Relaxed structures from a DFT study of Al(N(CH3)2)2(Me-amd) adsorbed on Al/Sc-terminated Al3Sc(111)

They can include metastable forms and reference structures, such as a clean host or a free molecule. Learned potentials proposed many of the starting structures, and made any amorphous part.

A slab (Al85C8H21N4Sc28), relaxed in rev-vdW-DF2 with the first 56 atoms held:
146
Lattice="15.3199 0 0 -7.66 13.2674 0 0 0 27.5" pbc="T T F"
Sc 0 0 6
Al 7.66 0 6
Al 2.736 0.948 6
Al 10.396 0.948 6
Sc 5.471 1.895 6
Al 13.131 1.895 6
Al 0.547 2.843 6
Al 8.207 2.843 6
Al 3.283 3.791 6
Sc 10.943 3.791 6
Al -1.641 4.738 6
Al 6.019 4.738 6
Sc 1.094 5.686 6
Al 8.754 5.686 6
Al -3.83 6.634 6
Al 3.83 6.634 6
Al -1.094 7.581 6
Sc 6.566 7.581 6
Al 1.641 8.529 6
Al 9.301 8.529 6
Sc -3.283 9.477 6
Al 4.377 9.477 6
Al -0.547 10.424 6
Al 7.113 10.424 6
Al -5.471 11.372 6
Sc 2.189 11.372 6
Al -2.736 12.32 6
Al 4.924 12.32 6
Al 6.019 0.316 8.364
Al 13.678 0.316 8.364
Al 1.094 1.264 8.364
Sc 8.754 1.264 8.364
Al 3.83 2.211 8.364
Al 11.49 2.211 8.364
Sc -1.094 3.159 8.364
Al 6.566 3.159 8.364
Al 1.641 4.107 8.364
Al 9.301 4.107 8.364
Sc 4.377 5.054 8.364
Al 12.037 5.054 8.364
Al -0.547 6.002 8.364
Al 7.113 6.002 8.364
Al 2.189 6.95 8.364
Sc 9.848 6.95 8.364
Al -2.736 7.897 8.364
Al 4.924 7.897 8.364
Sc 0 8.845 8.364
Al 7.66 8.845 8.364
Al -4.924 9.793 8.364
Al 2.736 9.793 8.364
Al -2.189 10.74 8.364
Sc 5.471 10.74 8.364
Al 0.547 11.688 8.364
Al 8.207 11.688 8.364
Sc -4.377 12.636 8.364
Al 3.283 12.636 8.364
Sc 12.044 0.618 10.734
Sc 2.196 2.539 10.707
Sc 7.663 4.423 10.726
Sc -2.188 6.323 10.726
Sc 3.283 8.213 10.715
Al 6.005 9.171 10.738
Sc -1.097 12.007 10.729
Al 4.352 0.609 10.779
Al -0.54 1.595 10.797
Al 7.151 1.574 10.78
Al 9.828 2.502 10.775
Al 4.922 3.504 10.772
Al 12.615 3.473 10.762
Al -0.02 4.404 10.778
Al 2.771 5.371 10.776
Al 10.386 5.4 10.775
Al 5.447 6.282 10.755
Al 0.537 7.297 10.775
Al 8.239 7.256 10.754
Al -4.395 8.195 10.766
Al -1.608 9.16 10.779
Al 1.073 10.089 10.779
Sc 8.73 10.104 10.787
Al 3.87 11.044 10.772
Al -3.852 11.094 10.776
Al 6.559 11.999 10.842
Al -6.024 12.955 10.817
Al 1.637 12.972 10.772
Sc 6.568 7.556 13.007
Sc 5.488 1.904 13.062
Al 13.12 1.98 13.14
Sc 10.941 3.799 13.057
Sc 1.101 5.707 13.064
Sc -3.277 9.482 13.06
Al 4.412 9.484 13.149
Sc 2.205 11.377 13.056
Al 2.79 0.966 13.179
Al 10.384 0.959 13.227
Al 0.541 2.914 13.179
Al 3.842 6.616 13.241
Al 9.319 8.428 13.179
Al -5.426 11.441 13.188
Al 7.682 0.017 13.268
Sc -0.004 0.058 13.334
Al 8.22 2.822 13.263
Al 3.306 3.818 13.259
Al -1.634 4.741 13.265
Al 6.005 4.745 13.264
Al 8.761 5.682 13.263
Al 11.482 6.638 13.267
Al -1.079 7.613 13.262
Al 1.64 8.546 13.259
Al -0.531 10.413 13.268
Al -2.741 12.334 13.274
Al 4.976 12.283 13.257
Al 7.15 10.366 13.603
H 3.147 12.337 15.558
N -0.116 0.265 15.689
N 7.19 10.226 15.684
H 13.41 1.425 15.855
H 6.64 8.175 15.902
H 5.262 9.319 15.858
H -6.056 10.698 15.875
H -0.403 2.366 15.964
H 8.881 8.967 15.987
H -5.803 12.756 15.971
H 1.726 1.255 16.066
Al 6.5 11.986 16.066
C 14.44 1.41 16.244
C 6.29 9.178 16.219
C 1.218 0.308 16.326
C 8.529 9.978 16.264
C 3.321 12.008 16.597
H 2.885 10.998 16.714
N 4.743 12.033 16.855
H 2.767 12.706 17.247
H 6.289 9.196 17.325
H 1.142 0.259 17.43
H 14.399 1.356 17.351
H 8.498 10.044 17.365
C 5.246 11.946 18.1
N 6.573 11.921 18.076
H 8.443 11.808 18.987
H 3.66 11.061 19.233
C 4.386 11.882 19.323
C 7.385 11.869 19.272
H 3.805 12.812 19.422
H 7.163 10.986 19.898
H 7.267 12.77 19.901
H 4.978 11.74 20.232

A slab (Al85C8H21N4Sc28), relaxed in rev-vdW-DF2 with the first 56 atoms held:
146
Lattice="15.3199 0 0 -7.66 13.2674 0 0 0 27.5" pbc="T T F"
Sc 0 0 6
Al 7.66 0 6
Al 2.736 0.948 6
Al 10.396 0.948 6
Sc 5.471 1.895 6
Al 13.131 1.895 6
Al 0.547 2.843 6
Al 8.207 2.843 6
Al 3.283 3.791 6
Sc 10.943 3.791 6
Al -1.641 4.738 6
Al 6.019 4.738 6
Sc 1.094 5.686 6
Al 8.754 5.686 6
Al -3.83 6.634 6
Al 3.83 6.634 6
Al -1.094 7.581 6
Sc 6.566 7.581 6
Al 1.641 8.529 6
Al 9.301 8.529 6
Sc -3.283 9.477 6
Al 4.377 9.477 6
Al -0.547 10.424 6
Al 7.113 10.424 6
Al -5.471 11.372 6
Sc 2.189 11.372 6
Al -2.736 12.32 6
Al 4.924 12.32 6
Al 6.019 0.316 8.364
Al 13.678 0.316 8.364
Al 1.094 1.264 8.364
Sc 8.754 1.264 8.364
Al 3.83 2.211 8.364
Al 11.49 2.211 8.364
Sc -1.094 3.159 8.364
Al 6.566 3.159 8.364
Al 1.641 4.107 8.364
Al 9.301 4.107 8.364
Sc 4.377 5.054 8.364
Al 12.037 5.054 8.364
Al -0.547 6.002 8.364
Al 7.113 6.002 8.364
Al 2.189 6.95 8.364
Sc 9.848 6.95 8.364
Al -2.736 7.897 8.364
Al 4.924 7.897 8.364
Sc 0 8.845 8.364
Al 7.66 8.845 8.364
Al -4.924 9.793 8.364
Al 2.736 9.793 8.364
Al -2.189 10.74 8.364
Sc 5.471 10.74 8.364
Al 0.547 11.688 8.364
Al 8.207 11.688 8.364
Sc -4.377 12.636 8.364
Al 3.283 12.636 8.364
Sc 12.039 0.636 10.721
Sc 2.19 2.533 10.72
Al -0.007 4.398 10.749
Sc 7.657 4.423 10.72
Al 0.545 7.292 10.746
Sc 3.283 8.219 10.726
Sc 8.755 10.112 10.721
Sc -1.101 12.001 10.724
Al 4.354 0.61 10.778
Al -0.56 1.618 10.775
Al 7.142 1.568 10.775
Al 9.838 2.524 10.799
Al 4.912 3.505 10.774
Al 12.579 3.472 10.81
Al 2.784 5.371 10.757
Al 10.413 5.379 10.838
Sc -2.168 6.298 10.782
Al 5.447 6.3 10.776
Al 8.237 7.267 10.764
Al -4.395 8.181 10.775
Al -1.617 9.155 10.764
Al 6.008 9.195 10.77
Al 1.07 10.085 10.782
Al -3.841 11.086 10.776
Al 3.864 11.054 10.779
Al 6.547 11.987 10.779
Al -5.99 12.95 10.779
Al 1.625 12.98 10.77
Sc 1.11 5.707 13.009
Sc -0.005 0.015 13.062
Sc 5.454 1.893 13.065
Al 8.717 5.774 13.142
Sc 6.553 7.603 13.055
Sc -3.285 9.479 13.057
Sc 2.183 11.37 13.062
Al 10.33 0.91 13.168
Al 13.149 1.944 13.178
Al 8.153 2.772 13.162
Al 0.552 2.881 13.183
Al 3.295 3.826 13.25
Al -1.052 7.647 13.159
Al 9.299 8.524 13.22
Al 2.728 0.938 13.258
Sc 10.881 3.798 13.334
Al 5.996 4.753 13.265
Al 3.832 6.627 13.264
Al 11.473 6.619 13.295
Al 1.633 8.543 13.253
Al 4.388 9.509 13.264
Al -0.548 10.414 13.276
Al 7.096 10.445 13.261
Al -5.465 11.396 13.261
Al -2.764 12.319 13.267
Al 4.922 12.32 13.267
Al -0.01 13.265 13.271
Al -1.596 4.711 13.638
H -4.263 8.406 15.596
N 10.623 3.829 15.675
N -1.518 4.845 15.725
H 9.122 5.348 15.844
H -1.065 6.93 15.84
H 11.788 2.056 15.944
H 8.504 3.677 15.919
H 0.358 5.849 15.928
H 10.031 1.817 16.024
H -1.542 2.727 15.999
H 0.068 3.466 16.074
Al 11.932 5.157 16.074
C 9.341 4.335 16.219
C -0.701 5.97 16.232
C 10.851 2.507 16.298
C -0.992 3.611 16.35
C -4.029 8.26 16.663
N -3.794 6.852 16.896
H -3.149 8.882 16.909
H -4.894 8.638 17.235
H 9.367 4.369 17.328
H -0.73 6.003 17.338
H 10.876 2.578 17.402
H -1.061 3.674 17.45
N 11.977 5.057 18.091
C -3.636 6.351 18.134
H 12.46 3.237 18.983
C 12.158 4.25 19.278
H -3.08 8.037 19.33
C -3.775 7.185 19.369
H 10.53 7.606 19.425
H 11.229 4.154 19.87
H -2.374 4.645 19.944
H -3.581 6.608 20.279

A slab (Al85C8H21N4Sc28), relaxed in rev-vdW-DF2 with the first 56 atoms held:
146
Lattice="15.3199 0 0 -7.66 13.2674 0 0 0 27.5" pbc="T T F"
Sc 0 0 6
Al 7.66 0 6
Al 2.736 0.948 6
Al 10.396 0.948 6
Sc 5.471 1.895 6
Al 13.131 1.895 6
Al 0.547 2.843 6
Al 8.207 2.843 6
Al 3.283 3.791 6
Sc 10.943 3.791 6
Al -1.641 4.738 6
Al 6.019 4.738 6
Sc 1.094 5.686 6
Al 8.754 5.686 6
Al -3.83 6.634 6
Al 3.83 6.634 6
Al -1.094 7.581 6
Sc 6.566 7.581 6
Al 1.641 8.529 6
Al 9.301 8.529 6
Sc -3.283 9.477 6
Al 4.377 9.477 6
Al -0.547 10.424 6
Al 7.113 10.424 6
Al -5.471 11.372 6
Sc 2.189 11.372 6
Al -2.736 12.32 6
Al 4.924 12.32 6
Al 6.019 0.316 8.364
Al 13.678 0.316 8.364
Al 1.094 1.264 8.364
Sc 8.754 1.264 8.364
Al 3.83 2.211 8.364
Al 11.49 2.211 8.364
Sc -1.094 3.159 8.364
Al 6.566 3.159 8.364
Al 1.641 4.107 8.364
Al 9.301 4.107 8.364
Sc 4.377 5.054 8.364
Al 12.037 5.054 8.364
Al -0.547 6.002 8.364
Al 7.113 6.002 8.364
Al 2.189 6.95 8.364
Sc 9.848 6.95 8.364
Al -2.736 7.897 8.364
Al 4.924 7.897 8.364
Sc 0 8.845 8.364
Al 7.66 8.845 8.364
Al -4.924 9.793 8.364
Al 2.736 9.793 8.364
Al -2.189 10.74 8.364
Sc 5.471 10.74 8.364
Al 0.547 11.688 8.364
Al 8.207 11.688 8.364
Sc -4.377 12.636 8.364
Al 3.283 12.636 8.364
Al -0.55 1.602 10.739
Sc 2.179 2.523 10.737
Sc -2.174 6.341 10.696
Sc 3.291 8.215 10.728
Al 1.073 10.076 10.75
Sc 8.754 10.111 10.729
Al 3.855 11.049 10.739
Sc -1.09 12.009 10.729
Al 6.549 11.993 10.749
Al 1.622 12.964 10.744
Al 4.35 0.604 10.763
Sc 12.011 0.651 10.825
Al 7.134 1.57 10.767
Al 9.846 2.534 10.826
Al 4.906 3.491 10.751
Al 12.62 3.479 10.825
Al -0.008 4.413 10.765
Sc 7.662 4.407 10.792
Al 2.778 5.362 10.78
Al 10.414 5.372 10.786
Al 5.454 6.298 10.764
Al 0.553 7.302 10.768
Al 8.252 7.26 10.767
Al -4.398 8.194 10.78
Al -1.603 9.167 10.776
Al 6.008 9.201 10.778
Al -3.838 11.081 10.774
Al -5.98 12.941 10.769
Sc 0.004 0.004 13.034
Sc 5.439 1.894 13.029
Sc 2.188 11.337 13.004
Al -1.546 4.794 13.116
Sc 1.118 5.705 13.056
Al 8.842 5.781 13.137
Sc 6.574 7.583 13.052
Sc -3.274 9.493 13.064
Al 4.972 12.234 13.117
Al 7.678 0.008 13.174
Al 5.903 4.746 13.155
Al -3.818 6.695 13.176
Al 2.737 0.928 13.27
Al 13.181 1.956 13.287
Al 0.519 2.849 13.253
Al 3.267 3.798 13.277
Sc 11.034 3.8 13.278
Al 3.838 6.63 13.274
Al -1.067 7.617 13.261
Al 1.63 8.538 13.259
Al 9.313 8.534 13.273
Al 4.401 9.483 13.26
Al -0.534 10.414 13.259
Al 7.106 10.426 13.27
Al -5.461 11.398 13.272
Al -2.757 12.332 13.252
Al 10.283 0.905 13.358
Al 8.166 2.899 13.473
C 11.953 2.287 15.194
N 10.873 1.195 15.268
N 11.135 3.513 15.491
N 8.026 2.99 15.55
H 4.456 12.741 15.616
H 6.996 1.124 15.733
H 5.939 2.581 15.737
H -2.625 4.976 15.704
H 6.908 4.799 15.814
H 8.675 5.015 15.799
H 2.717 12.527 15.923
H 13.61 1.138 16.037
C 3.557 13.237 16.021
C 6.912 2.166 16.078
H -1.491 2.888 16.104
C 7.865 4.348 16.136
C 13.082 2.087 16.204
Al 9.75 2.449 16.217
C 11.79 4.614 16.223
H 11.091 5.462 16.277
H 11.375 0.17 17.092
H 12.695 2.095 17.24
H 6.906 2.176 17.182
H 7.867 4.295 17.241
H 12.078 4.326 17.248
H 8.824 0.21 17.735
N 9.658 2.142 17.998
C 9.106 0.912 18.537
H 10.332 4.043 18.634
C 9.969 3.091 19.049
H 8.194 1.096 19.144
H 9.827 0.384 19.196
H 10.75 2.709 19.739
H 9.08 3.323 19.673

A slab (Al85C8H21N4Sc28), relaxed in rev-vdW-DF2 with the first 56 atoms held:
146
Lattice="15.3199 0 0 -7.66 13.2674 0 0 0 27.5" pbc="T T F"
Sc 0 0 6
Al 7.66 0 6
Al 2.736 0.948 6
Al 10.396 0.948 6
Sc 5.471 1.895 6
Al 13.131 1.895 6
Al 0.547 2.843 6
Al 8.207 2.843 6
Al 3.283 3.791 6
Sc 10.943 3.791 6
Al -1.641 4.738 6
Al 6.019 4.738 6
Sc 1.094 5.686 6
Al 8.754 5.686 6
Al -3.83 6.634 6
Al 3.83 6.634 6
Al -1.094 7.581 6
Sc 6.566 7.581 6
Al 1.641 8.529 6
Al 9.301 8.529 6
Sc -3.283 9.477 6
Al 4.377 9.477 6
Al -0.547 10.424 6
Al 7.113 10.424 6
Al -5.471 11.372 6
Sc 2.189 11.372 6
Al -2.736 12.32 6
Al 4.924 12.32 6
Al 6.019 0.316 8.364
Al 13.678 0.316 8.364
Al 1.094 1.264 8.364
Sc 8.754 1.264 8.364
Al 3.83 2.211 8.364
Al 11.49 2.211 8.364
Sc -1.094 3.159 8.364
Al 6.566 3.159 8.364
Al 1.641 4.107 8.364
Al 9.301 4.107 8.364
Sc 4.377 5.054 8.364
Al 12.037 5.054 8.364
Al -0.547 6.002 8.364
Al 7.113 6.002 8.364
Al 2.189 6.95 8.364
Sc 9.848 6.95 8.364
Al -2.736 7.897 8.364
Al 4.924 7.897 8.364
Sc 0 8.845 8.364
Al 7.66 8.845 8.364
Al -4.924 9.793 8.364
Al 2.736 9.793 8.364
Al -2.189 10.74 8.364
Sc 5.471 10.74 8.364
Al 0.547 11.688 8.364
Al 8.207 11.688 8.364
Sc -4.377 12.636 8.364
Al 3.283 12.636 8.364
Sc 12.044 0.618 10.733
Sc 2.196 2.539 10.707
Sc 7.662 4.422 10.726
Sc -2.188 6.323 10.726
Sc 3.282 8.212 10.714
Al 6.005 9.171 10.738
Sc -1.098 12.007 10.729
Al 4.35 0.608 10.78
Al -0.54 1.595 10.797
Al 7.15 1.574 10.781
Al 9.827 2.502 10.775
Al 4.922 3.503 10.772
Al 12.614 3.474 10.761
Al -0.021 4.404 10.779
Al 2.771 5.37 10.776
Al 10.386 5.4 10.774
Al 5.447 6.281 10.755
Al 0.537 7.296 10.776
Al 8.238 7.256 10.754
Al -4.395 8.195 10.766
Al -1.609 9.16 10.779
Al 1.072 10.089 10.78
Sc 8.73 10.104 10.787
Al 3.869 11.043 10.772
Al -3.852 11.094 10.776
Al 6.559 12 10.841
Al -6.025 12.955 10.818
Al 1.637 12.972 10.772
Sc 6.568 7.555 13.008
Sc 5.487 1.903 13.062
Al 13.119 1.983 13.136
Sc 10.941 3.8 13.056
Sc 1.1 5.706 13.064
Sc -3.278 9.482 13.06
Al 4.411 9.482 13.146
Sc 2.204 11.377 13.058
Al 2.786 0.966 13.183
Al 10.384 0.96 13.227
Al 0.541 2.912 13.182
Al 3.841 6.616 13.241
Al 9.32 8.427 13.178
Al -5.427 11.442 13.188
Al 4.975 12.28 13.249
Al 7.681 0.017 13.268
Sc -0.009 0.057 13.337
Al 8.219 2.822 13.263
Al 3.305 3.818 13.259
Al -1.634 4.741 13.265
Al 6.005 4.744 13.264
Al 8.76 5.682 13.263
Al 11.483 6.638 13.267
Al -1.079 7.613 13.262
Al 1.64 8.546 13.258
Al -0.531 10.413 13.269
Al -2.742 12.334 13.273
Al 7.15 10.364 13.595
H 3.105 12.306 15.526
N 15.164 0.257 15.69
N 7.189 10.218 15.675
H 13.353 1.391 15.846
H 5.278 9.274 15.842
H 6.678 8.157 15.887
H -6.066 10.726 15.871
H -0.473 2.354 15.965
H 8.9 8.99 15.985
H -5.832 12.777 15.98
H 1.668 1.272 16.089
Al 6.469 11.968 16.051
C 14.382 1.39 16.241
C 6.308 9.152 16.205
C 1.173 0.316 16.337
C 8.53 9.995 16.259
C 3.281 11.909 16.541
H 2.886 10.877 16.581
N 4.699 11.974 16.819
H 2.693 12.536 17.232
H 14.334 1.335 17.349
H 6.303 9.168 17.312
H 1.09 0.256 17.44
H 8.495 10.061 17.36
C 5.188 11.879 18.069
N 6.516 11.893 18.061
H 8.376 11.818 18.995
H 3.618 10.922 19.166
C 4.316 11.765 19.279
C 7.314 11.841 19.267
H 3.705 12.673 19.391
H 7.111 10.938 19.871
H 7.161 12.724 19.913
H 4.902 11.623 20.193
